Relaxed structures from a DFT study of gaseous VCl3(SMe); name: trichloro(methanethiolato)vanadium

They can include metastable forms and fragments. An ion may have rearranged or come apart. Learned potentials proposed many of the starting structures.

The neutral form of VCl3(SMe) (1 C, 3 Cl, 3 H, 1 S and 1 V atoms, doublet), relaxed in ωB97X-D3(BJ):
9
pbc="F F F"
V -1.441 -0.034 -0.369
Cl -1.77 1.187 1.357
Cl -3.031 -1.417 -0.709
Cl -0.896 1.035 -2.139
C 1.529 -0.048 0.394
S 0.232 -1.283 0.109
H 1.255 0.59 1.234
H 1.673 0.556 -0.501
H 2.449 -0.585 0.626

The cation of VCl3(SMe) (1 C, 3 Cl, 3 H, 1 S and 1 V atoms, charge +1, singlet), relaxed in ωB97X-D3(BJ):
9
pbc="F F F"
V -1.332 0.108 -0.644
Cl -1.793 1.428 0.88
Cl -2.922 -1.016 -1.276
Cl -0.371 1.123 -2.17
C 1.397 -0.224 0.687
S 0.029 -1.286 0.133
H 1.047 0.437 1.479
H 1.792 0.34 -0.157
H 2.154 -0.91 1.07

The anion of VCl3(SMe) (1 C, 3 Cl, 3 H, 1 S and 1 V atoms, charge -1, triplet), relaxed in ωB97X-D3(BJ):
9
pbc="F F F"
V -1.474 -0.072 -0.109
Cl -1.591 0.843 1.941
Cl -3.169 -1.496 -0.494
Cl -1.372 1.553 -1.658
C 1.612 -0.061 0.09
S 0.388 -1.365 -0.249
H 1.43 0.39 1.066
H 1.569 0.715 -0.675
H 2.608 -0.507 0.088

The neutral form of VCl2(SMe) (1 C, 2 Cl, 3 H, 1 S and 1 V atoms, triplet), relaxed in ωB97X-D3(BJ):
8
pbc="F F F"
V 0.965 1.154 0.739
Cl 0.572 2.857 -0.55
Cl 0.951 1.124 2.908
C -0.636 -1.045 -0.643
S 1.127 -0.772 -0.283
H -0.996 -1.888 -0.054
H -0.742 -1.265 -1.704
H -1.241 -0.165 -0.414

The cation of VCl2(SMe) (1 C, 2 Cl, 3 H, 1 S and 1 V atoms, charge +1, doublet), relaxed in ωB97X-D3(BJ):
8
pbc="F F F"
V 0.051 1.062 0.539
Cl -0.132 1.191 2.601
Cl 0.19 2.806 -0.573
C -0.111 -1.074 -0.554
S 1.477 -0.367 -0.048
H -0.308 -2.003 -0.022
H -0.158 -1.189 -1.635
H -1.008 -0.426 -0.308

The anion of VCl2(SMe) (1 C, 2 Cl, 3 H, 1 S and 1 V atoms, charge -1, quartet), relaxed in ωB97X-D3(BJ):
8
pbc="F F F"
V 0.801 -1.302 0.991
Cl -1.409 -1.985 1.191
Cl 2.197 -1.19 2.828
C -0.435 0.97 -1.003
S 1.089 -0.025 -0.943
H -0.619 1.287 -2.032
H -0.337 1.861 -0.379
H -1.287 0.386 -0.654
